Relaxed structures from a DFT study of the reaction C3H9OSi* + H* → C3H10OSi at a full inhibitor layer of (dimethylamino)trimethylsilane (bound by SiMe3(NMe2) + H* → SiC3H9* + C2H7N; 2.0 per nm²) on β-Si3N4(0001) with 6.0 OH and 6.0 NH per nm²

They can include metastable forms and reference structures, such as a clean host or a free molecule. Learned potentials proposed many of the starting structures, and made any amorphous part.

A slab (C6H50N60O8Si47), relaxed in r2SCAN+rVV10 with the first 60 atoms held:
171
Lattice="13.1581 0 0 -6.5791 11.3953 0 0 0 27.5" pbc="T T F"
H 10.907 0.976 6
H 6.859 1.361 6
H 1.971 1.461 6
H 4.328 4.775 6
H 0.28 5.159 6
H 8.55 5.26 6
H -2.251 8.573 6
H 6.859 8.958 6
H 1.971 9.058 6
H 4.546 1.866 6.36
H -0.657 2.727 6.36
H 9.269 3.005 6.359
H -2.033 5.664 6.36
H 5.922 6.525 6.36
H 2.689 6.803 6.359
H 4.546 9.463 6.36
H -0.657 10.323 6.36
H -3.89 10.602 6.359
N 8.772 0 7.197
Si 10.487 0.212 7.197
Si 7.731 1.379 7.197
Si 1.52 2.207 7.197
N -0.203 2.392 7.197
N 4.609 2.426 7.197
N 8.752 2.779 7.197
N 2.193 3.798 7.197
Si 3.908 4.011 7.197
Si 1.152 5.177 7.197
Si 8.099 6.006 7.197
N -1.97 6.225 7.197
N 6.376 6.191 7.197
N 2.173 6.577 7.197
N -4.386 7.597 7.197
Si -2.672 7.809 7.197
Si 7.731 8.975 7.197
Si 1.52 9.804 7.197
N -0.203 9.989 7.197
N 4.609 10.023 7.197
N -4.406 10.375 7.197
N 4.386 0 8.649
N 10.985 1.02 8.649
N 1.97 1.372 8.649
N 6.783 1.406 8.649
Si 5.059 1.591 8.649
Si -1.152 2.42 8.649
Si 9.251 3.586 8.649
N -2.193 3.799 8.649
N 4.406 4.818 8.649
N 0.203 5.205 8.649
N 8.549 5.171 8.649
Si -1.52 5.389 8.649
Si 5.427 6.218 8.649
Si 2.672 7.384 8.649
N 4.386 7.597 8.649
N -2.173 8.617 8.649
N 1.97 8.969 8.649
N 6.782 9.003 8.649
Si 5.059 9.188 8.649
Si -1.152 10.017 8.649
Si -3.908 11.183 8.649
Si 10.474 0.194 10.045
Si 7.728 1.398 10.104
Si 1.497 2.199 10.113
N -0.228 2.384 10.1
N 4.628 2.413 10.104
N 8.759 2.786 10.094
N 2.186 3.796 10.109
Si 3.901 3.993 10.1
Si 1.154 5.181 10.105
Si 8.085 6.004 10.097
N -1.962 6.21 10.1
N 6.354 6.183 10.105
N 2.176 6.596 10.098
N 8.772 7.593 10.116
Si -2.664 7.792 10.102
Si 7.752 8.988 10.092
Si 1.495 9.793 10.1
N -0.223 9.984 10.106
N 4.615 10.007 10.106
N -4.389 10.385 10.097
N 2.181 11.387 10.138
N 10.934 1.031 11.488
Si 9.272 3.605 11.542
N 8.551 5.172 11.537
N 6.809 9.009 11.545
Si 5.108 9.148 11.544
N 1.983 1.393 11.551
N 6.799 1.433 11.569
Si 5.06 1.585 11.577
Si -1.106 2.409 11.637
N -2.186 3.793 11.632
N 4.375 4.789 11.563
N 0.213 5.225 11.554
Si -1.504 5.375 11.564
Si 5.413 6.171 11.574
Si 2.667 7.387 11.562
N -2.172 8.59 11.56
N 1.979 8.99 11.56
Si -1.172 9.997 11.568
Si -3.925 11.217 11.564
N 4.389 7.588 11.67
N -2.194 11.388 11.668
Si 10.359 0.098 12.723
N 6.437 6.166 12.929
N -0.139 10.015 12.934
N -4.415 10.31 12.947
Si 7.71 1.386 13.039
N -0.256 2.24 13.024
Si 1.389 2.179 13.047
N 4.557 2.434 13
N 8.798 2.709 12.95
Si 3.834 4.001 13.021
Si 1.12 5.13 13.037
Si 8.118 5.997 13.003
N -2.012 6.239 12.977
N 2.177 6.511 12.956
Si -2.682 7.818 13.025
Si 7.734 8.929 13.015
Si 1.519 9.771 13.04
N 4.585 10.054 12.966
N 2.138 3.76 13.149
N 8.778 0.004 13.241
N 8.776 7.575 13.15
H 3.998 1.807 13.586
H 9.546 2.72 13.638
H -2.466 5.606 13.634
H 2.958 6.411 13.602
H -3.674 10.291 13.642
H 4.135 9.447 13.652
H 5.97 6.403 13.794
H -0.604 10.322 13.779
H 5.956 1.95 14.169
H -0.577 5.831 14.189
H 1.901 7.982 14.199
H 1.791 0.462 14.348
O 2.088 1.381 14.32
H 8.39 4.228 14.256
O 4.319 4.906 14.286
O 8.629 5.165 14.32
O -2.202 8.708 14.294
O 2.072 8.937 14.326
O 6.77 8.923 14.34
O 6.756 1.412 14.352
O 0.184 5.251 14.36
H 6.161 9.669 14.361
Si 4.31 4.881 15.953
Si -2.216 8.719 15.96
H 3.418 2.578 16.11
H 6.763 5.261 16.128
H -4.63 9.291 16.133
H -0.595 10.596 16.139
H 1.883 5.393 16.161
H -3.176 6.446 16.167
H 5.889 6.792 16.153
H 2.856 6.871 16.227
H 0.241 9.04 16.156
H -3.621 10.751 16.172
H 5.186 2.579 16.275
H -1.41 6.396 16.31
C 4.27 3.115 16.537
C 2.814 5.822 16.538
C 5.861 5.753 16.498
C -0.652 9.565 16.503
C -3.693 9.711 16.507
C -2.305 6.966 16.574
H 4.174 3.077 17.625
H 2.77 5.817 17.63
H 5.919 5.776 17.59
H -0.607 9.61 17.594
H -3.751 9.735 17.599
H -2.389 6.947 17.664

A slab (C6H50N60O8Si47), relaxed in r2SCAN+rVV10 with the first 60 atoms held:
171
Lattice="13.1581 0 0 -6.5791 11.3953 0 0 0 27.5" pbc="T T F"
H 10.907 0.976 6
H 6.859 1.361 6
H 1.971 1.461 6
H 4.328 4.775 6
H 0.28 5.159 6
H 8.55 5.26 6
H -2.251 8.573 6
H 6.859 8.958 6
H 1.971 9.058 6
H 4.546 1.866 6.36
H -0.657 2.727 6.36
H 9.269 3.005 6.359
H -2.033 5.664 6.36
H 5.922 6.525 6.36
H 2.689 6.803 6.359
H 4.546 9.463 6.36
H -0.657 10.323 6.36
H -3.89 10.602 6.359
N 8.772 0 7.197
Si 10.487 0.212 7.197
Si 7.731 1.379 7.197
Si 1.52 2.207 7.197
N -0.203 2.392 7.197
N 4.609 2.426 7.197
N 8.752 2.779 7.197
N 2.193 3.798 7.197
Si 3.908 4.011 7.197
Si 1.152 5.177 7.197
Si 8.099 6.006 7.197
N -1.97 6.225 7.197
N 6.376 6.191 7.197
N 2.173 6.577 7.197
N -4.386 7.597 7.197
Si -2.672 7.809 7.197
Si 7.731 8.975 7.197
Si 1.52 9.804 7.197
N -0.203 9.989 7.197
N 4.609 10.023 7.197
N -4.406 10.375 7.197
N 4.386 0 8.649
N 10.985 1.02 8.649
N 1.97 1.372 8.649
N 6.783 1.406 8.649
Si 5.059 1.591 8.649
Si -1.152 2.42 8.649
Si 9.251 3.586 8.649
N -2.193 3.799 8.649
N 4.406 4.818 8.649
N 0.203 5.205 8.649
N 8.549 5.171 8.649
Si -1.52 5.389 8.649
Si 5.427 6.218 8.649
Si 2.672 7.384 8.649
N 4.386 7.597 8.649
N -2.173 8.617 8.649
N 1.97 8.969 8.649
N 6.782 9.003 8.649
Si 5.059 9.188 8.649
Si -1.152 10.017 8.649
Si -3.908 11.183 8.649
Si 10.488 0.198 10.103
Si 7.736 1.383 10.095
Si 1.503 2.213 10.095
N -0.223 2.382 10.1
N 4.616 2.413 10.1
N 8.749 2.794 10.1
N 2.193 3.8 10.115
Si 3.91 4.002 10.103
Si 1.157 5.187 10.102
Si 8.085 6.001 10.101
N -1.959 6.212 10.103
N 6.361 6.19 10.106
N 2.189 6.586 10.097
N 8.767 7.597 10.125
Si -2.674 7.783 10.05
Si 7.734 8.993 10.1
Si 1.507 9.8 10.101
N -0.225 9.979 10.104
N 4.617 10.003 10.106
N -4.399 10.391 10.098
N 2.19 11.388 10.112
N 1.973 1.392 11.539
N 6.782 1.367 11.531
N 0.222 5.208 11.547
N -2.226 8.641 11.502
N 1.942 8.961 11.55
N 10.961 0.998 11.558
Si 5.076 1.591 11.563
Si -1.174 2.398 11.566
Si 9.245 3.599 11.567
N 10.961 3.792 11.635
N 4.408 4.8 11.559
N 8.575 5.206 11.551
Si -1.498 5.382 11.605
Si 5.432 6.195 11.582
Si 2.665 7.388 11.567
N 6.8 9.025 11.56
Si 5.069 9.182 11.577
Si -1.166 10.014 11.565
Si -3.915 11.213 11.553
N 4.381 0.003 11.672
N 4.392 7.588 11.682
Si -2.752 7.599 12.72
N -0.15 2.378 12.924
N 8.678 2.726 12.917
N 6.47 6.183 12.95
Si 10.442 0.237 13.028
Si 7.708 1.338 13.003
Si 1.53 2.221 13.005
N 4.58 2.455 12.98
Si 3.894 4.033 13.025
Si 1.126 5.138 13.027
Si 8.144 5.98 13.041
N -1.983 6.214 13.009
N 2.166 6.515 12.966
Si 7.72 8.971 13.025
Si 1.503 9.781 13.02
N -0.21 9.923 12.983
N 4.559 10.047 12.985
N -4.402 10.336 12.959
N 2.158 11.363 13.14
N 2.197 3.793 13.155
N -4.361 7.621 13.193
H 4.1 1.827 13.624
H 2.934 6.443 13.629
H 4.07 9.419 13.623
H -3.659 10.329 13.65
H -0.554 10.53 13.723
H -0.609 2.685 13.773
H 8.975 3.12 13.802
H 6.008 6.499 13.794
H -0.701 5.618 14.128
H 6.011 1.968 14.197
H 1.82 8.01 14.249
H 5.997 9.556 14.199
H 1.779 0.456 14.261
O 10.932 1.084 14.311
O 6.726 1.316 14.311
O 2.05 1.385 14.319
O 4.372 4.927 14.291
O 0.137 5.137 14.319
O 2.039 8.955 14.327
O 6.768 8.974 14.345
O 8.671 5.164 14.358
H 9.613 5.358 14.483
Si 10.891 1.116 15.968
Si 4.355 4.925 15.958
H 3.402 2.644 16.138
H -0.756 3.084 16.132
H 6.808 5.229 16.138
H 1.936 5.495 16.119
H 8.442 1.492 16.164
H 0.165 1.583 16.176
H 9.313 3.028 16.159
H 5.984 6.792 16.151
H 2.946 6.951 16.186
H 3.5 10.183 16.179
H 5.169 2.605 16.298
H 5.265 10.246 16.346
C 9.345 1.995 16.518
C -0.758 2.059 16.515
C 5.924 5.757 16.503
C 2.872 5.907 16.506
C 4.267 3.165 16.557
C 4.332 10.757 16.597
H 9.3 2.033 17.61
H -0.72 2.121 17.606
H 4.173 3.137 17.646
H 5.979 5.788 17.595
H 2.804 5.916 17.598
H 4.233 10.734 17.685
